Relaxed structures from a DFT study of the fcc Ir(111) / CsCl-type IrAl(110) junction

They can include metastable forms and reference structures, such as a clean host or a free molecule. Learned potentials proposed many of the starting structures, and made any amorphous part.

The stack (40 Al and 115 Ir atoms), relaxed in r2SCAN under constraints:
155
Lattice="7.263 0 0 2.5067 13.588 0 0 0 33" pbc="T T F"
Ir 4.14 0.624 6.5
Ir 6.728 1.529 6.5
Ir 2.053 2.435 6.5
Ir 4.641 3.341 6.5
Ir 7.229 4.247 6.5
Ir 2.554 5.153 6.5
Ir 5.142 6.059 6.5
Ir 7.73 6.965 6.5
Ir 3.055 7.87 6.5
Ir 5.644 8.776 6.5
Ir 8.232 9.682 6.5
Ir 3.557 10.588 6.5
Ir 6.145 11.494 6.5
Ir 8.733 12.4 6.5
Ir 4.058 13.306 6.5
Ir 5.699 0.318 8.704
Ir 1.024 1.224 8.704
Ir 3.612 2.129 8.704
Ir 6.201 3.035 8.704
Ir 1.526 3.941 8.704
Ir 4.114 4.847 8.704
Ir 6.702 5.753 8.704
Ir 2.027 6.659 8.704
Ir 4.615 7.565 8.704
Ir 7.203 8.47 8.704
Ir 2.528 9.376 8.704
Ir 5.116 10.282 8.704
Ir 7.705 11.188 8.704
Ir 3.03 12.094 8.704
Ir 5.618 13 8.704
Ir 2.578 0.91 10.872
Ir 5.176 1.815 10.87
Ir 7.763 2.73 10.873
Ir 3.096 3.636 10.879
Ir 5.683 4.55 10.884
Ir 1.006 5.456 10.893
Ir 3.599 6.362 10.895
Ir 6.174 7.268 10.906
Ir 1.509 8.168 10.9
Ir 4.079 9.071 10.911
Ir 6.677 9.973 10.896
Ir 9.252 10.875 10.902
Ir 4.584 11.775 10.884
Ir 7.165 12.684 10.884
Ir 9.762 13.585 10.873
Ir 4.151 0.609 13.048
Ir 2.077 2.416 13.044
Ir 6.728 1.517 13.07
Ir 4.658 3.334 13.081
Ir 7.26 4.23 13.061
Ir 2.582 5.141 13.103
Ir 5.16 6.053 13.101
Ir 7.746 6.951 13.127
Ir 3.062 7.856 13.131
Ir 5.644 8.765 13.143
Ir 8.227 9.666 13.131
Ir 3.55 10.569 13.126
Ir 6.132 11.484 13.11
Ir 8.736 12.386 13.078
Ir 4.047 13.293 13.084
Ir 5.682 0.335 15.245
Ir 0.996 1.268 15.234
Ir 3.626 2.114 15.232
Ir 6.194 3.036 15.24
Ir 1.554 3.89 15.262
Ir 4.123 4.813 15.28
Ir 6.729 5.687 15.326
Ir 2.035 6.606 15.291
Ir 7.212 8.452 15.277
Ir 5.098 10.318 15.281
Ir 7.683 11.271 15.343
Ir 2.994 12.128 15.278
Ir 5.583 13.079 15.272
Ir 4.658 7.558 15.463
Ir 2.524 9.405 15.469
Al 6.054 11.839 17.437
Al 3.666 13.546 17.434
Al 5.981 1.683 17.458
Al 3.537 3.411 17.455
Al 1.143 5.125 17.453
Al 6.042 6.792 17.517
Al 8.424 10.177 17.516
Ir 3.556 0.823 17.619
Ir 1.126 2.556 17.616
Ir 5.971 4.287 17.602
Ir 3.586 6.013 17.617
Ir 8.472 7.697 17.629
Al 3.606 8.484 17.585
Ir 6.007 9.289 17.636
Ir 3.616 10.958 17.63
Ir 8.487 12.676 17.615
Al 2.345 1.688 19.649
Ir 7.189 0.832 19.687
Ir 4.767 2.542 19.687
Al 7.185 3.39 19.655
Ir 2.352 4.249 19.696
Al 4.775 5.085 19.68
Ir 7.214 5.944 19.719
Al 2.376 6.783 19.713
Al 7.234 8.482 19.72
Al 4.826 10.182 19.718
Ir 7.25 11.021 19.724
Al 2.425 11.879 19.689
Ir 4.848 12.715 19.696
Al 7.276 13.575 19.658
Ir 4.809 7.632 19.766
Ir 2.394 9.332 19.77
Ir 3.552 0.839 21.816
Al 5.979 1.688 21.817
Ir 1.141 2.537 21.816
Al 3.567 3.383 21.822
Ir 5.995 4.234 21.823
Al 1.159 5.079 21.838
Ir 3.584 5.928 21.839
Ir 8.436 7.629 21.847
Ir 6.028 9.334 21.847
Ir 3.616 11.036 21.842
Al 6.04 11.885 21.838
Ir 8.467 12.73 21.825
Al 3.633 13.581 21.822
Al 6.014 6.777 21.855
Al 3.6 8.481 21.863
Al 8.449 10.186 21.856
Ir 7.183 0.839 23.964
Al 2.346 1.688 23.964
Ir 4.773 2.537 23.964
Al 7.199 3.386 23.964
Ir 2.362 4.236 23.964
Al 4.789 5.085 23.964
Ir 7.215 5.934 23.964
Al 2.378 6.783 23.964
Ir 4.805 7.633 23.964
Al 7.231 8.482 23.964
Ir 2.394 9.331 23.964
Al 4.821 10.18 23.964
Ir 7.247 11.03 23.964
Al 2.41 11.879 23.964
Ir 4.837 12.728 23.964
Al 7.263 13.577 23.964
Ir 3.551 0.839 26.102
Al 5.978 1.688 26.102
Ir 1.141 2.537 26.102
Al 3.567 3.386 26.102
Ir 5.994 4.236 26.102
Al 1.157 5.085 26.102
Ir 3.584 5.934 26.102
Al 6.01 6.783 26.102
Ir 8.436 7.633 26.102
Al 3.6 8.482 26.102
Ir 6.026 9.331 26.102
Al 8.452 10.18 26.102
Ir 3.616 11.03 26.102
Al 6.042 11.879 26.102
Ir 8.468 12.728 26.102
Al 3.632 13.577 26.102

The stack (40 Al and 114 Ir atoms), relaxed in r2SCAN under constraints:
154
Lattice="7.263 0 0 2.5067 13.588 0 0 0 33" pbc="T T F"
Ir 4.14 0.624 6.5
Ir 6.728 1.529 6.5
Ir 2.053 2.435 6.5
Ir 4.641 3.341 6.5
Ir 7.229 4.247 6.5
Ir 2.554 5.153 6.5
Ir 5.142 6.059 6.5
Ir 7.73 6.965 6.5
Ir 3.055 7.87 6.5
Ir 5.644 8.776 6.5
Ir 8.232 9.682 6.5
Ir 3.557 10.588 6.5
Ir 6.145 11.494 6.5
Ir 8.733 12.4 6.5
Ir 4.058 13.306 6.5
Ir 5.699 0.318 8.704
Ir 1.024 1.224 8.704
Ir 3.612 2.129 8.704
Ir 6.201 3.035 8.704
Ir 1.526 3.941 8.704
Ir 4.114 4.847 8.704
Ir 6.702 5.753 8.704
Ir 2.027 6.659 8.704
Ir 4.615 7.565 8.704
Ir 7.203 8.47 8.704
Ir 2.528 9.376 8.704
Ir 5.116 10.282 8.704
Ir 7.705 11.188 8.704
Ir 3.03 12.094 8.704
Ir 5.618 13 8.704
Ir 2.583 0.908 10.866
Ir 5.17 1.817 10.869
Ir 0.505 2.724 10.867
Ir 3.092 3.64 10.875
Ir 5.69 4.544 10.879
Ir 1.013 5.464 10.889
Ir 3.595 6.362 10.9
Ir 6.188 7.272 10.903
Ir 8.763 8.175 10.914
Ir 4.087 9.075 10.903
Ir 6.667 9.971 10.918
Ir 9.26 10.872 10.894
Ir 4.574 11.784 10.888
Ir 7.173 12.678 10.873
Ir 9.753 13.585 10.873
Ir 6.74 1.508 13.036
Ir 4.67 3.326 13.043
Ir 4.125 0.6 13.068
Ir 2.063 2.427 13.059
Ir 7.263 4.23 13.075
Ir 2.581 5.149 13.076
Ir 5.174 6.041 13.097
Ir 7.768 6.985 13.133
Ir 5.617 8.772 13.144
Ir 3.53 10.559 13.146
Ir 6.123 11.469 13.105
Ir 8.717 12.353 13.101
Ir 4.052 13.289 13.055
Ir 3.057 7.883 13.165
Ir 8.251 9.668 13.176
Ir 5.663 0.379 15.236
Ir 1.023 1.233 15.223
Ir 3.594 2.153 15.214
Ir 6.225 3.005 15.224
Ir 1.526 3.926 15.249
Ir 5.557 13.024 15.245
Ir 4.149 4.783 15.27
Ir 6.731 5.705 15.271
Ir 4.674 7.496 15.26
Ir 7.645 11.255 15.271
Ir 2.963 12.194 15.283
Ir 2.098 6.618 15.365
Ir 7.232 8.472 15.425
Ir 5.073 10.309 15.388
Al 3.588 0.823 17.424
Al 1.14 2.555 17.444
Al 5.983 4.275 17.431
Al 3.599 11 17.417
Al 8.507 12.693 17.407
Al 3.609 5.976 17.452
Al 8.487 7.672 17.493
Ir 3.63 8.508 17.536
Al 6.034 9.334 17.516
Ir 5.986 1.695 17.597
Ir 3.56 3.427 17.584
Ir 1.163 5.163 17.587
Ir 6.064 6.859 17.582
Ir 8.449 10.148 17.577
Ir 6.053 11.82 17.58
Ir 3.655 13.548 17.591
Al 7.201 0.842 19.624
Al 4.776 2.548 19.621
Al 2.361 4.248 19.636
Al 4.803 7.653 19.639
Al 2.411 9.34 19.649
Al 7.277 11.028 19.644
Al 4.863 12.732 19.639
Ir 2.36 1.694 19.656
Ir 7.201 3.404 19.662
Ir 4.794 5.111 19.669
Al 7.218 5.944 19.665
Ir 2.39 6.803 19.693
Ir 7.246 8.486 19.724
Ir 4.83 10.186 19.699
Ir 2.431 11.874 19.673
Ir 7.284 13.57 19.657
Al 3.565 0.845 21.782
Ir 5.988 1.695 21.78
Al 1.152 2.543 21.783
Ir 3.579 3.394 21.782
Al 6.004 4.242 21.792
Ir 1.17 5.091 21.792
Al 3.597 5.941 21.802
Ir 6.017 6.789 21.8
Al 8.45 7.639 21.815
Ir 3.611 8.49 21.797
Al 6.035 9.34 21.811
Ir 8.465 10.19 21.798
Al 3.624 11.04 21.804
Ir 6.054 11.886 21.791
Al 8.479 12.736 21.79
Ir 3.643 13.585 21.784
Al 7.193 0.845 23.922
Ir 2.356 1.695 23.922
Al 4.783 2.544 23.922
Ir 7.209 3.393 23.922
Al 2.372 4.242 23.922
Ir 4.799 5.092 23.922
Al 7.225 5.941 23.922
Ir 2.388 6.79 23.922
Al 4.815 7.639 23.922
Ir 7.241 8.489 23.922
Al 2.405 9.338 23.922
Ir 4.831 10.187 23.922
Al 7.257 11.036 23.922
Ir 2.421 11.886 23.922
Al 4.847 12.735 23.922
Ir 7.273 13.584 23.922
Al 3.561 0.845 26.06
Ir 5.988 1.695 26.06
Al 1.151 2.544 26.06
Ir 3.578 3.393 26.06
Al 6.004 4.242 26.06
Ir 1.167 5.092 26.06
Al 3.594 5.941 26.06
Ir 6.02 6.79 26.06
Al 8.446 7.639 26.06
Ir 3.61 8.489 26.06
Al 6.036 9.338 26.06
Ir 8.462 10.187 26.06
Al 3.626 11.036 26.06
Ir 6.052 11.886 26.06
Al 8.478 12.735 26.06
Ir 3.642 13.584 26.06

The stack (40 Al and 114 Ir atoms), relaxed in r2SCAN under constraints:
154
Lattice="7.263 0 0 2.5067 13.588 0 0 0 33" pbc="T T F"
Ir 4.14 0.624 6.5
Ir 6.728 1.529 6.5
Ir 2.053 2.435 6.5
Ir 4.641 3.341 6.5
Ir 7.229 4.247 6.5
Ir 2.554 5.153 6.5
Ir 5.142 6.059 6.5
Ir 7.73 6.965 6.5
Ir 3.055 7.87 6.5
Ir 5.644 8.776 6.5
Ir 8.232 9.682 6.5
Ir 3.557 10.588 6.5
Ir 6.145 11.494 6.5
Ir 8.733 12.4 6.5
Ir 4.058 13.306 6.5
Ir 5.699 0.318 8.704
Ir 1.024 1.224 8.704
Ir 3.612 2.129 8.704
Ir 6.201 3.035 8.704
Ir 1.526 3.941 8.704
Ir 4.114 4.847 8.704
Ir 6.702 5.753 8.704
Ir 2.027 6.659 8.704
Ir 4.615 7.565 8.704
Ir 7.203 8.47 8.704
Ir 2.528 9.376 8.704
Ir 5.116 10.282 8.704
Ir 7.705 11.188 8.704
Ir 3.03 12.094 8.704
Ir 5.618 13 8.704
Ir 7.263 0.025 10.897
Ir 2.598 0.92 10.897
Ir 5.167 1.827 10.908
Ir 0.504 2.727 10.892
Ir 3.076 3.629 10.9
Ir 5.669 4.531 10.884
Ir 8.249 5.439 10.887
Ir 3.576 6.343 10.876
Ir 6.167 7.252 10.876
Ir 8.756 8.154 10.872
Ir 4.084 9.069 10.874
Ir 6.682 9.97 10.877
Ir 9.266 10.887 10.883
Ir 4.598 11.792 10.887
Ir 7.191 12.698 10.893
Ir 4.152 0.608 13.124
Ir 6.737 1.521 13.13
Ir 2.051 2.428 13.126
Ir 4.633 3.329 13.122
Ir 7.22 4.241 13.107
Ir 2.547 5.156 13.089
Ir 5.136 6.063 13.096
Ir 7.714 6.984 13.089
Ir 3.013 7.865 13.088
Ir 5.679 8.747 13.057
Ir 8.222 9.65 13.093
Ir 3.582 10.564 13.054
Ir 6.179 11.457 13.102
Ir 8.755 12.391 13.088
Ir 4.078 13.29 13.117
Ir 6.664 5.822 15.246
Ir 4.583 7.611 15.213
Ir 2.516 9.394 15.204
Ir 5.156 10.218 15.23
Ir 7.695 11.16 15.245
Ir 1.051 1.203 15.263
Ir 6.178 3.077 15.272
Ir 1.508 4.012 15.335
Ir 4.068 4.899 15.28
Ir 1.965 6.719 15.269
Ir 3.069 12.014 15.298
Ir 5.641 12.937 15.279
Ir 5.766 0.312 15.43
Ir 3.621 2.142 15.454
Al 7.217 9.658 17.223
Al 7.211 4.567 17.406
Al 4.867 6.301 17.389
Al 2.43 8.021 17.432
Al 4.8 11.448 17.433
Al 2.303 2.92 17.499
Ir 7.319 7.13 17.531
Al 2.421 13.118 17.488
Ir 2.344 0.442 17.604
Al 4.745 1.222 17.56
Ir 7.151 2.031 17.613
Ir 4.761 3.7 17.605
Ir 2.393 5.407 17.585
Ir 4.832 8.883 17.566
Ir 2.358 10.607 17.577
Ir 7.235 12.338 17.59
Ir 6.004 5.469 19.648
Al 1.178 6.329 19.617
Ir 3.611 7.165 19.644
Al 6.045 8.024 19.581
Ir 8.446 8.874 19.64
Al 3.603 9.72 19.609
Ir 6.025 10.575 19.649
Al 8.431 11.413 19.64
Ir 5.959 0.376 19.732
Al 1.12 1.227 19.691
Ir 3.545 2.077 19.74
Al 5.978 2.929 19.686
Ir 1.138 3.772 19.693
Al 3.582 4.627 19.661
Ir 3.609 12.275 19.681
Al 6.033 13.11 19.678
Ir 2.329 0.372 21.808
Al 4.757 1.225 21.825
Ir 7.184 2.081 21.81
Al 2.342 2.932 21.819
Ir 4.777 3.783 21.803
Al 7.2 4.634 21.798
Ir 2.366 5.478 21.786
Al 4.796 6.33 21.783
Ir 7.22 7.172 21.77
Al 2.384 8.024 21.767
Ir 4.812 8.867 21.772
Al 7.236 9.714 21.774
Ir 2.4 10.567 21.781
Al 4.83 11.406 21.787
Ir 7.249 12.26 21.8
Al 9.678 13.109 21.815
Ir 5.965 0.378 23.921
Al 1.129 1.228 23.921
Ir 3.555 2.077 23.921
Al 5.981 2.926 23.921
Ir 1.145 3.775 23.921
Al 3.571 4.624 23.921
Ir 5.997 5.474 23.921
Al 8.424 6.323 23.921
Ir 3.587 7.172 23.921
Al 6.013 8.021 23.921
Ir 8.44 8.871 23.921
Al 3.603 9.72 23.921
Ir 6.029 10.569 23.921
Al 8.456 11.418 23.921
Ir 3.619 12.268 23.921
Al 6.045 13.117 23.921
Ir 2.334 0.378 26.059
Al 4.76 1.228 26.059
Ir 7.186 2.077 26.059
Al 2.35 2.926 26.059
Ir 4.776 3.775 26.059
Al 7.202 4.624 26.059
Ir 2.366 5.474 26.059
Al 4.792 6.323 26.059
Ir 7.219 7.172 26.059
Al 2.382 8.021 26.059
Ir 4.808 8.871 26.059
Al 7.235 9.72 26.059
Ir 2.398 10.569 26.059
Al 4.824 11.418 26.059
Ir 7.251 12.268 26.059
Al 9.677 13.117 26.059

One of the parted halves (75 Ir atoms), relaxed in r2SCAN with the first 30 atoms held:
75
Lattice="7.263 0 0 2.5067 13.588 0 0 0 33" pbc="T T F"
Ir 4.14 0.624 6.5
Ir 6.728 1.529 6.5
Ir 2.053 2.435 6.5
Ir 4.641 3.341 6.5
Ir 7.229 4.247 6.5
Ir 2.554 5.153 6.5
Ir 5.142 6.059 6.5
Ir 7.73 6.965 6.5
Ir 3.055 7.87 6.5
Ir 5.644 8.776 6.5
Ir 8.232 9.682 6.5
Ir 3.557 10.588 6.5
Ir 6.145 11.494 6.5
Ir 8.733 12.4 6.5
Ir 4.058 13.306 6.5
Ir 5.699 0.318 8.704
Ir 1.024 1.224 8.704
Ir 3.612 2.129 8.704
Ir 6.201 3.035 8.704
Ir 1.526 3.941 8.704
Ir 4.114 4.847 8.704
Ir 6.702 5.753 8.704
Ir 2.027 6.659 8.704
Ir 4.615 7.565 8.704
Ir 7.203 8.47 8.704
Ir 2.528 9.376 8.704
Ir 5.116 10.282 8.704
Ir 7.705 11.188 8.704
Ir 3.03 12.094 8.704
Ir 5.618 13 8.704
Ir 7.259 0.013 10.896
Ir 2.584 0.919 10.896
Ir 5.172 1.824 10.896
Ir 7.76 2.73 10.896
Ir 3.086 3.636 10.896
Ir 5.674 4.542 10.896
Ir 8.262 5.448 10.896
Ir 3.587 6.354 10.896
Ir 6.176 7.26 10.896
Ir 8.764 8.165 10.896
Ir 4.088 9.072 10.897
Ir 6.677 9.977 10.896
Ir 9.265 10.883 10.897
Ir 4.59 11.789 10.896
Ir 7.178 12.695 10.896
Ir 4.143 0.614 13.1
Ir 6.731 1.519 13.1
Ir 2.057 2.426 13.1
Ir 4.645 3.331 13.1
Ir 7.233 4.237 13.099
Ir 2.559 5.143 13.1
Ir 5.147 6.049 13.1
Ir 7.735 6.954 13.099
Ir 3.061 7.861 13.1
Ir 5.648 8.767 13.1
Ir 8.236 9.672 13.1
Ir 3.561 10.578 13.1
Ir 6.149 11.484 13.1
Ir 8.737 12.39 13.099
Ir 4.062 13.296 13.099
Ir 5.705 0.307 15.25
Ir 3.619 2.118 15.25
Ir 6.208 3.025 15.25
Ir 1.533 3.93 15.25
Ir 6.71 5.742 15.25
Ir 2.035 6.648 15.25
Ir 7.211 8.459 15.25
Ir 7.711 11.177 15.25
Ir 3.036 12.083 15.25
Ir 5.624 12.988 15.249
Ir 1.03 1.213 15.25
Ir 4.121 4.836 15.25
Ir 4.624 7.552 15.25
Ir 2.536 9.364 15.25
Ir 5.123 10.272 15.251

One of the parted halves (40 Al and 40 Ir atoms), relaxed in r2SCAN with the first 32 atoms held:
80
Lattice="7.263 0 0 2.5067 13.588 0 0 0 33" pbc="T T F"
Ir 7.183 0.839 23.964
Al 2.346 1.688 23.964
Ir 4.773 2.537 23.964
Al 7.199 3.386 23.964
Ir 2.362 4.236 23.964
Al 4.789 5.085 23.964
Ir 7.215 5.934 23.964
Al 2.378 6.783 23.964
Ir 4.805 7.633 23.964
Al 7.231 8.482 23.964
Ir 2.394 9.331 23.964
Al 4.821 10.18 23.964
Ir 7.247 11.03 23.964
Al 2.41 11.879 23.964
Ir 4.837 12.728 23.964
Al 7.263 13.577 23.964
Ir 3.551 0.839 26.102
Al 5.978 1.688 26.102
Ir 1.141 2.537 26.102
Al 3.567 3.386 26.102
Ir 5.994 4.236 26.102
Al 1.157 5.085 26.102
Ir 3.584 5.934 26.102
Al 6.01 6.783 26.102
Ir 8.436 7.633 26.102
Al 3.6 8.482 26.102
Ir 6.026 9.331 26.102
Al 8.452 10.18 26.102
Ir 3.616 11.03 26.102
Al 6.042 11.879 26.102
Ir 8.468 12.728 26.102
Al 3.632 13.577 26.102
Al 5.977 1.685 17.414
Al 3.566 3.384 17.414
Al 1.155 5.083 17.414
Al 6.007 6.781 17.414
Al 3.597 8.48 17.414
Al 8.45 10.178 17.414
Al 6.04 11.876 17.414
Al 3.631 13.575 17.414
Ir 3.551 0.836 17.664
Ir 1.14 2.535 17.663
Ir 5.992 4.233 17.663
Ir 3.581 5.932 17.663
Ir 8.433 7.631 17.662
Ir 6.024 9.329 17.663
Ir 3.614 11.028 17.663
Ir 8.467 12.726 17.664
Al 2.345 1.686 19.663
Al 7.198 3.385 19.663
Al 4.787 5.083 19.663
Al 2.376 6.782 19.663
Al 7.229 8.48 19.663
Al 4.819 10.179 19.663
Al 2.409 11.877 19.664
Al 7.262 13.576 19.664
Ir 7.182 0.837 19.752
Ir 4.772 2.536 19.752
Ir 2.361 4.234 19.752
Ir 7.213 5.932 19.752
Ir 4.802 7.631 19.752
Ir 2.392 9.329 19.752
Ir 7.246 11.028 19.752
Ir 4.836 12.727 19.752
Ir 3.551 0.838 21.843
Al 5.977 1.687 21.831
Ir 1.14 2.536 21.843
Al 3.567 3.386 21.831
Ir 5.993 4.235 21.843
Al 1.156 5.084 21.831
Ir 3.582 5.933 21.843
Al 6.009 6.782 21.831
Ir 8.435 7.632 21.843
Al 3.599 8.481 21.831
Ir 6.025 9.33 21.843
Al 8.452 10.18 21.831
Ir 3.615 11.029 21.843
Al 6.041 11.878 21.831
Ir 8.468 12.727 21.843
Al 3.631 13.577 21.831
